Relaxed structures from a DFT study of a Ge dangling bond (backed by two O and one Ge) near the interface of GeO2 on Ge(001) (model 2)

They can include metastable forms and reference structures, such as a clean host or a free molecule. Learned potentials proposed many of the starting structures, and made any amorphous part.

A reaction's end (Ge124H5O64, net moment 1 μB), relaxed in r2SCAN:
193
Lattice="11.3532 0 0 0 11.3532 0 -0.3471 0.6245 28.2975" pbc="T T T"
O 11.088 2.512 0.044
Ge 4.538 4.333 0.094
O 6.228 8.194 0.141
Ge 7.613 1.661 0.155
O 0.622 8.352 0.155
O 3.968 9.781 0.277
O 9.828 10.155 0.859
O 9.511 4.493 1.003
Ge 5.172 8.965 1.322
Ge 5.835 2.828 1.525
Ge 2.857 5.663 1.45
Ge 11.036 9.002 1.521
Ge 8.368 5.705 1.63
Ge 8.673 11.331 1.605
Ge 2.221 0.747 1.728
Ge 0.343 2.428 1.722
Ge 4.083 7.277 2.829
Ge 9.775 7.305 2.838
Ge 6.872 10.148 2.803
Ge 4.161 1.642 2.938
Ge 1.326 4.382 2.861
Ge 1.26 10.216 2.98
Ge 9.884 1.494 3.098
Ge 6.939 4.375 3.064
Ge 11.22 5.851 4.237
Ge 5.542 0.178 4.333
Ge 5.511 5.904 4.343
Ge 2.683 8.689 4.29
Ge 8.286 8.678 4.254
Ge 8.424 2.984 4.408
Ge 2.768 3.086 4.375
Ge 11.23 0.121 4.546
Ge 1.255 7.269 5.721
Ge 4.126 10.093 5.738
Ge 1.35 1.621 5.795
Ge 6.949 1.586 5.789
Ge 9.852 4.445 5.752
Ge 4.115 4.5 5.812
Ge 6.964 7.277 5.763
Ge 9.709 10.049 5.787
Ge 2.733 0.176 7.182
Ge 8.353 0.158 7.208
Ge 5.538 3.043 7.188
Ge 11.262 3.032 7.191
Ge 2.671 5.89 7.203
Ge 8.402 5.851 7.157
Ge 5.542 8.694 7.178
Ge 11.169 8.652 7.174
Ge 4.114 1.614 8.613
Ge 9.809 1.6 8.586
Ge 1.282 4.447 8.643
Ge 6.977 4.451 8.591
Ge 9.789 7.242 8.631
Ge 4.125 7.286 8.608
Ge 1.262 10.119 8.557
Ge 6.94 10.113 8.633
Ge 8.392 3.031 9.995
Ge 5.549 5.853 10.025
Ge 2.688 8.719 9.972
Ge 8.356 8.666 10.031
Ge 11.228 11.54 10.017
Ge 5.534 11.569 10.021
Ge 2.698 3.024 10.065
Ge 11.204 5.836 10.061
Ge 6.948 1.66 11.418
Ge 1.31 7.29 11.399
Ge 4.096 10.141 11.393
Ge 9.798 10.096 11.408
Ge 1.26 1.612 11.497
Ge 4.147 4.441 11.478
Ge 9.771 4.416 11.479
Ge 6.94 7.265 11.49
Ge 8.323 11.519 12.746
Ge 2.736 5.915 12.841
Ge -0.119 8.665 12.812
Ge 5.466 8.723 12.831
Ge 5.569 3.048 12.935
Ge 11.174 3.026 12.94
Ge 8.36 5.828 12.916
Ge 2.741 11.54 12.862
Ge 9.664 1.512 14.241
Ge 1.329 10.055 14.209
Ge 6.896 10.175 14.19
Ge 4.198 1.545 14.327
Ge 1.319 4.531 14.25
Ge 9.882 7.226 14.266
Ge 4.071 7.359 14.348
Ge 6.945 4.47 14.449
Ge 8.245 8.596 15.437
Ge 2.749 3.063 15.539
Ge -0.158 11.447 15.48
Ge 8.312 2.911 15.742
Ge -0.053 5.909 15.789
Ge 5.798 6.308 15.767
Ge 2.655 8.741 15.82
Ge 5.623 11.509 15.826
O 7.078 7.464 16.126
H 3.548 3.892 16.553
Ge 1.117 1.724 16.685
Ge 10.149 4.073 16.893
O 8.767 9.343 16.949
Ge 1.069 7.513 17.345
Ge 10.314 10.101 17.3
Ge 4.022 10.197 17.258
O 0 2.887 17.441
O 5.227 6.232 17.463
Ge 7.346 2.409 17.926
O -0.013 8.796 17.936
O 5.582 2.012 18.009
Ge 2.452 0.541 18.31
O 9.502 4.538 18.481
O 4.484 8.964 18.487
O 9.996 11.305 18.538
H 7.339 3.769 18.604
O 1.714 6.684 18.795
Ge 5.288 7.432 18.762
O 3.037 2.086 19.041
O 7.234 10.73 19.027
Ge 8.493 0.637 19.165
Ge 4.698 2.216 19.518
O 6.811 7.923 19.498
O 1.488 11.018 19.485
O 4.452 6.464 19.982
Ge 10.1 4.261 20.089
Ge 7.247 9.454 20.221
O -0.244 2.838 20.305
Ge 1.352 5.935 20.345
O 4.915 0.752 20.445
O 5.234 3.612 20.4
O 10.973 5.72 20.502
H 8.745 0.978 20.63
O 2.095 4.327 20.561
O 8.862 9.276 20.86
Ge 5.13 5.235 21.024
O 8.729 3.868 21.094
Ge 1.212 11.263 21.185
Ge 1.152 3.044 21.347
O 6.722 5.743 21.511
O 10.872 11.082 21.492
O 1.867 1.482 21.642
O 6.319 10.022 21.607
O 1.814 6.88 21.738
O 2.081 9.966 21.93
Ge 5.592 11.569 21.947
Ge 9.736 9.98 22.207
Ge 7.978 4.851 22.32
O 4.132 5.292 22.456
O 4.161 8.236 22.533
O 6.456 1.57 22.613
Ge 3.227 6.752 22.76
O 0.593 3.627 22.901
O 9.236 5.901 22.891
Ge 3.399 9.742 23.018
O 10.337 8.59 23.068
O 4.406 11.149 23.155
O 8.753 10.978 23.263
O 7.378 3.957 23.683
Ge 9.316 7.374 23.804
O 7.663 7.959 23.982
Ge 6.701 2.419 24.124
O 0.628 11.016 24.188
H 1.231 10.277 24.402
O 2.886 6.686 24.482
Ge 0.939 3.309 24.579
O 2.758 9.491 24.64
O 2.595 2.757 24.706
Ge 8.473 11.264 24.965
O 7.852 1.544 25.101
O 5.357 2.833 25.148
O -0.094 2.126 25.349
O 0.656 4.839 25.337
O 10.203 7.099 25.269
Ge 6.834 8.525 25.423
Ge 3.374 8.055 25.467
O 5.109 8.279 25.453
O 7.192 10.235 25.583
Ge 0.134 11.773 25.676
Ge 3.815 2.764 25.947
O 9.861 11.181 26.03
Ge 10.724 5.689 26.138
O 9.33 4.682 26.488
O 7.526 7.558 26.704
O 3.824 1.311 26.936
O 3.482 4.141 26.982
O 2.555 7.984 26.984
O 1.259 11.353 26.955
H 6.603 1.791 27.181
O 5.278 6.141 27.64
O 0.088 6.321 27.591
Ge 2.664 11.791 27.949
Ge 9.139 3.861 28.035
Ge 6.584 7.226 28.147
Ge 1.249 7.536 28.104

A reaction's end (Ge124H5O64, net moment 1 μB), relaxed in HSE06:
193
Lattice="11.3532 0 0 0 11.3532 0 -0.3471 0.6245 28.2975" pbc="T T T"
O 11.116 2.511 0.1
Ge 4.579 4.324 0.116
Ge 7.648 1.678 0.196
O 6.211 8.173 0.153
O 0.671 8.378 0.196
O 3.973 9.793 0.364
O 9.853 10.16 0.9
O 9.542 4.51 1.037
Ge 2.906 5.706 1.414
Ge 5.205 8.966 1.355
Ge 11.069 9.016 1.546
Ge 5.866 2.831 1.56
Ge 8.708 11.341 1.634
Ge 8.402 5.724 1.651
Ge 2.248 0.758 1.776
Ge 0.383 2.441 1.766
Ge 1.374 4.419 2.844
Ge 4.117 7.284 2.85
Ge 6.904 10.155 2.82
Ge 9.81 7.319 2.857
Ge 4.197 1.649 2.967
Ge 1.285 10.225 3.013
Ge 9.92 1.503 3.127
Ge 6.971 4.392 3.082
Ge 11.26 5.861 4.24
Ge 2.714 8.695 4.305
Ge 8.319 8.689 4.268
Ge 5.576 0.182 4.352
Ge 8.456 2.996 4.419
Ge 2.805 3.113 4.372
Ge 5.543 5.914 4.36
Ge 11.262 0.13 4.576
Ge 1.289 7.273 5.729
Ge 1.392 1.64 5.798
Ge 6.988 1.594 5.795
Ge 4.152 4.509 5.823
Ge 9.892 4.452 5.755
Ge 7.001 7.285 5.774
Ge 4.16 10.094 5.75
Ge 9.739 10.054 5.8
Ge 2.771 0.186 7.184
Ge 8.389 0.167 7.213
Ge -0.055 3.04 7.197
Ge 5.578 3.048 7.188
Ge 2.705 5.896 7.206
Ge 8.439 5.854 7.159
Ge 5.577 8.698 7.189
Ge 11.203 8.656 7.176
Ge 4.164 1.617 8.609
Ge 9.847 1.601 8.587
Ge 1.322 4.453 8.645
Ge 7.011 4.456 8.594
Ge 9.829 7.242 8.628
Ge 4.157 7.287 8.611
Ge 1.293 10.123 8.551
Ge 6.979 10.12 8.632
Ge 2.747 3.024 10.049
Ge 8.428 3.03 9.99
Ge 5.577 5.852 10.029
Ge 2.719 8.724 9.967
Ge 8.393 8.666 10.018
Ge -0.09 11.538 10.016
Ge 5.58 11.572 10.022
Ge -0.107 5.845 10.06
Ge 6.992 1.659 11.425
Ge 1.35 7.294 11.405
Ge 4.132 10.142 11.376
Ge 9.834 10.082 11.402
Ge 1.319 1.607 11.47
Ge 4.175 4.433 11.483
Ge 9.814 4.416 11.459
Ge 6.968 7.278 11.471
Ge 8.374 11.511 12.744
Ge -0.078 8.671 12.818
Ge 5.491 8.725 12.816
Ge 2.788 11.539 12.847
Ge -0.111 3.025 12.892
Ge 5.602 3.039 12.938
Ge 8.389 5.831 12.873
Ge 2.762 5.906 12.851
Ge 9.77 1.512 14.18
Ge 9.904 7.205 14.231
Ge 1.386 10.062 14.204
Ge 6.918 10.167 14.172
Ge 4.212 1.546 14.332
Ge 1.332 4.518 14.256
Ge 4.122 7.34 14.337
Ge 6.989 4.481 14.41
Ge 8.268 8.573 15.384
Ge -0.043 11.501 15.491
Ge 8.393 2.907 15.631
Ge 2.789 3.088 15.561
Ge -0.105 5.846 15.787
Ge 5.854 6.296 15.759
Ge 2.666 8.688 15.802
Ge 5.606 11.444 15.82
O 7.138 7.44 16.121
H 3.635 3.947 16.511
Ge 1.191 1.771 16.784
O 8.831 9.409 16.818
Ge 10.107 3.995 16.942
Ge 7.03 1.604 17.174
Ge 10.387 10.092 17.233
Ge 1.044 7.457 17.282
Ge 4.022 10.124 17.251
O 5.246 6.222 17.43
O 0.045 2.923 17.517
O -0.007 8.754 17.873
O 5.894 2.714 18.015
Ge 2.581 0.547 18.366
O 9.223 4.305 18.437
O 4.593 8.939 18.468
O 10.044 11.296 18.459
O 1.641 6.619 18.731
Ge 5.308 7.369 18.762
Ge 8.455 0.541 18.985
O 7.46 10.42 19.034
O 3.353 1.974 19.117
Ge 4.999 2.387 19.479
O 1.602 10.994 19.511
O 6.815 7.753 19.572
O 4.422 6.422 19.945
Ge 9.823 4.275 20.065
O 5.667 0.928 20.167
O 10.75 5.744 20.277
Ge 1.139 5.909 20.252
Ge 7.315 9.257 20.299
O 10.796 2.882 20.481
O 1.825 4.296 20.495
O 5.156 3.659 20.634
O 8.39 4.058 21.012
Ge 5.02 5.309 21.143
O 8.836 8.984 21.075
Ge 1.052 11.254 21.139
Ge 0.923 3.071 21.389
O 10.702 11.013 21.374
O 1.618 1.497 21.578
O 1.562 6.894 21.626
O 6.328 9.975 21.573
Ge 5.696 11.581 21.756
O 6.5 5.861 21.866
O 1.765 9.963 22.043
O 3.958 8.296 22.319
Ge 9.739 9.878 22.277
Ge 7.843 4.91 22.418
O 3.845 5.386 22.424
O 4.146 11.307 22.485
H 9.511 1.97 22.621
Ge 2.97 6.866 22.649
O 6.471 1.407 22.749
Ge 3.302 9.837 22.808
O 9.197 5.864 22.938
O 0.605 3.673 22.991
O 10.408 8.548 23.169
H 9.649 2.31 23.266
O 8.77 10.875 23.334
O 7.367 3.893 23.737
Ge 9.349 7.334 23.847
O 7.709 7.94 24.016
Ge 6.702 2.359 24.177
O 0.611 11.038 24.264
O 2.645 6.964 24.364
H 1.352 10.432 24.427
O 3.008 9.749 24.548
Ge 0.95 3.292 24.651
O 2.586 2.703 24.78
Ge 8.459 11.219 25.013
O 7.842 1.494 25.167
O 5.343 2.77 25.172
O 10.218 7.047 25.309
O -0.098 2.129 25.42
O 0.718 4.811 25.435
O 5.112 8.141 25.372
Ge 3.365 8.218 25.355
Ge 6.822 8.489 25.418
O 7.156 10.198 25.593
Ge 0.113 11.776 25.75
Ge 3.823 2.734 25.995
O 9.847 11.164 26.075
Ge 10.783 5.681 26.198
O 9.392 4.681 26.553
O 7.52 7.562 26.718
O 2.515 8.169 26.861
O 3.831 1.3 27.001
O 3.529 4.125 27.012
O 1.26 11.381 27.011
H 6.643 1.819 27.215
O 0.165 6.374 27.608
O 5.347 6.103 27.684
Ge 2.671 11.785 28.004
Ge 9.179 3.867 28.09
Ge 1.323 7.615 28.052
Ge 6.61 7.229 28.169

A reaction's end (Ge124H5O64, net moment 1 μB), relaxed in HSE06:
193
Lattice="11.3532 0 0 0 11.3532 0 -0.3471 0.6245 28.2975" pbc="T T T"
O 11.115 2.516 0.096
Ge 4.579 4.324 0.111
Ge 7.649 1.68 0.194
O 6.214 8.174 0.152
O 0.667 8.374 0.197
O 3.981 9.8 0.359
O 9.852 10.161 0.899
O 9.542 4.512 1.038
Ge 2.904 5.703 1.412
Ge 5.206 8.967 1.353
Ge 11.068 9.016 1.546
Ge 5.865 2.832 1.557
Ge 8.402 5.726 1.65
Ge 8.707 11.342 1.632
Ge 2.248 0.758 1.771
Ge 0.382 2.441 1.762
Ge 1.374 4.418 2.845
Ge 4.115 7.284 2.846
Ge 6.904 10.155 2.819
Ge 9.809 7.32 2.858
Ge 4.196 1.649 2.965
Ge 1.285 10.226 3.01
Ge 9.919 1.504 3.125
Ge 6.97 4.393 3.08
Ge 11.259 5.86 4.24
Ge 2.713 8.695 4.304
Ge 8.318 8.689 4.269
Ge 5.575 0.182 4.351
Ge 8.455 2.995 4.418
Ge 2.804 3.112 4.372
Ge 5.541 5.914 4.359
Ge 11.262 0.13 4.574
Ge 1.288 7.272 5.729
Ge 4.16 10.093 5.75
Ge 1.391 1.639 5.798
Ge 6.988 1.593 5.795
Ge 4.151 4.508 5.822
Ge 9.891 4.45 5.755
Ge 6.999 7.284 5.774
Ge 9.739 10.053 5.8
Ge 2.77 0.185 7.184
Ge 8.388 0.165 7.214
Ge -0.056 3.039 7.197
Ge 5.577 3.047 7.189
Ge 2.704 5.895 7.207
Ge 8.438 5.853 7.159
Ge 5.576 8.696 7.189
Ge 11.202 8.655 7.176
Ge 4.164 1.615 8.61
Ge 9.848 1.599 8.588
Ge 1.322 4.451 8.646
Ge 7.01 4.454 8.595
Ge 9.828 7.241 8.629
Ge 4.157 7.285 8.612
Ge 1.292 10.122 8.551
Ge 6.978 10.117 8.634
Ge 2.746 3.022 10.05
Ge 8.428 3.028 9.99
Ge 5.576 5.849 10.031
Ge 2.717 8.723 9.966
Ge 8.392 8.663 10.02
Ge -0.089 11.537 10.019
Ge 5.578 11.569 10.024
Ge -0.108 5.843 10.061
Ge 6.993 1.657 11.425
Ge 1.35 7.294 11.406
Ge 4.128 10.139 11.377
Ge 9.835 10.08 11.403
Ge 1.322 1.605 11.475
Ge 4.174 4.43 11.486
Ge 9.814 4.412 11.46
Ge 6.967 7.274 11.475
Ge 8.374 11.509 12.744
Ge -0.079 8.668 12.821
Ge 5.487 8.72 12.816
Ge -0.11 3.024 12.895
Ge 5.602 3.035 12.939
Ge 8.389 5.824 12.876
Ge 2.762 5.906 12.852
Ge 2.789 11.537 12.854
Ge 9.768 1.511 14.181
Ge 9.905 7.199 14.233
Ge 1.385 10.06 14.209
Ge 6.914 10.165 14.166
Ge 4.22 1.539 14.337
Ge 1.332 4.519 14.259
Ge 4.121 7.337 14.343
Ge 6.989 4.475 14.415
Ge 8.263 8.569 15.373
Ge -0.04 11.507 15.493
Ge 8.39 2.9 15.636
Ge 2.797 3.091 15.556
Ge -0.104 5.846 15.795
Ge 5.855 6.292 15.765
Ge 2.668 8.69 15.806
Ge 5.622 11.446 15.828
O 7.138 7.439 16.124
H 3.643 3.947 16.509
Ge 1.202 1.775 16.777
O 8.827 9.426 16.793
Ge 10.109 3.989 16.945
Ge 7.049 1.591 17.18
Ge 10.379 10.103 17.23
Ge 1.041 7.467 17.287
Ge 4.036 10.116 17.256
O 5.252 6.208 17.437
O 0.049 2.916 17.515
O -0.016 8.764 17.869
O 5.913 2.708 18.026
Ge 2.589 0.543 18.356
O 9.226 4.286 18.444
O 4.573 8.915 18.475
O 9.984 11.257 18.488
O 1.638 6.632 18.739
Ge 5.296 7.35 18.774
Ge 8.356 0.449 18.905
O 7.34 10.361 18.975
O 3.355 1.978 19.099
Ge 5 2.381 19.476
O 1.593 11.003 19.498
O 6.79 7.725 19.612
O 4.405 6.397 19.95
Ge 9.836 4.267 20.069
O 5.651 0.915 20.169
H 8.508 1.173 20.238
O 10.756 5.74 20.277
Ge 1.145 5.914 20.26
Ge 7.283 9.252 20.296
O 10.815 2.875 20.47
O 1.836 4.303 20.512
O 5.149 3.643 20.645
O 8.41 4.038 21.026
O 8.841 9.051 21.02
Ge 1.075 11.26 21.137
Ge 5.014 5.293 21.152
Ge 0.935 3.065 21.387
O 10.73 11.035 21.388
O 1.656 1.501 21.567
O 1.567 6.897 21.636
O 6.333 9.982 21.59
Ge 5.702 11.59 21.768
O 6.499 5.839 21.868
O 1.796 9.967 22.028
O 3.972 8.292 22.333
Ge 9.736 9.907 22.257
Ge 7.852 4.904 22.42
O 3.848 5.381 22.44
O 4.168 11.311 22.528
O 6.484 1.432 22.736
Ge 2.976 6.865 22.659
H 9.579 2.074 22.849
Ge 3.319 9.837 22.82
O 9.197 5.88 22.919
O 0.562 3.636 22.988
O 10.388 8.562 23.141
O 8.778 10.906 23.323
O 7.402 3.891 23.75
Ge 9.344 7.346 23.834
O 7.703 7.946 24.007
Ge 6.71 2.365 24.179
O 0.623 11.04 24.262
O 2.645 6.964 24.372
H 1.363 10.434 24.429
Ge 0.932 3.284 24.649
O 3.006 9.747 24.556
O 2.576 2.714 24.771
Ge 8.462 11.221 25.008
O 7.845 1.495 25.169
O 5.338 2.776 25.157
O 10.217 7.057 25.293
O -0.101 2.121 25.437
O 0.702 4.813 25.416
O 5.111 8.141 25.376
Ge 3.365 8.216 25.363
Ge 6.821 8.492 25.414
O 7.155 10.201 25.581
Ge 0.115 11.767 25.751
Ge 3.818 2.739 25.982
O 9.851 11.149 26.07
Ge 10.775 5.689 26.185
O 9.384 4.693 26.551
O 7.522 7.566 26.713
O 2.52 8.169 26.87
O 3.825 1.303 26.986
O 3.53 4.128 27.004
O 1.261 11.368 27.013
H 6.639 1.819 27.215
O 0.163 6.377 27.594
O 5.348 6.104 27.681
Ge 2.673 11.786 27.998
Ge 9.179 3.872 28.086
Ge 1.319 7.612 28.053
Ge 6.612 7.23 28.166
